Relaxed crystal structures

Ba5Nb2O9(O2) (Cmcm), relaxed in r2SCAN:
{"group": "Cmcm", "cell": {"a": 6.059, "b": 10.467, "c": 18.334}, "sites": [["Ba", "4c", 0, 0.6668, 0.25], ["Ba", "8f", 0, 0.0005, 0.1391], ["Ba", "8f", 0, 0.6652, 0.0211], ["Nb", "8f", 0, 0.3341, 0.17], ["O", "4c", 0, 0.186, 0.25], ["O", "8g", 0.2219, 0.4046, 0.25], ["O", "8f", 0, 0.4942, 0.1224], ["O", "16h", 0.235, 0.2564, 0.1177], ["O", "8e", 0.1237, 0, 0]]}
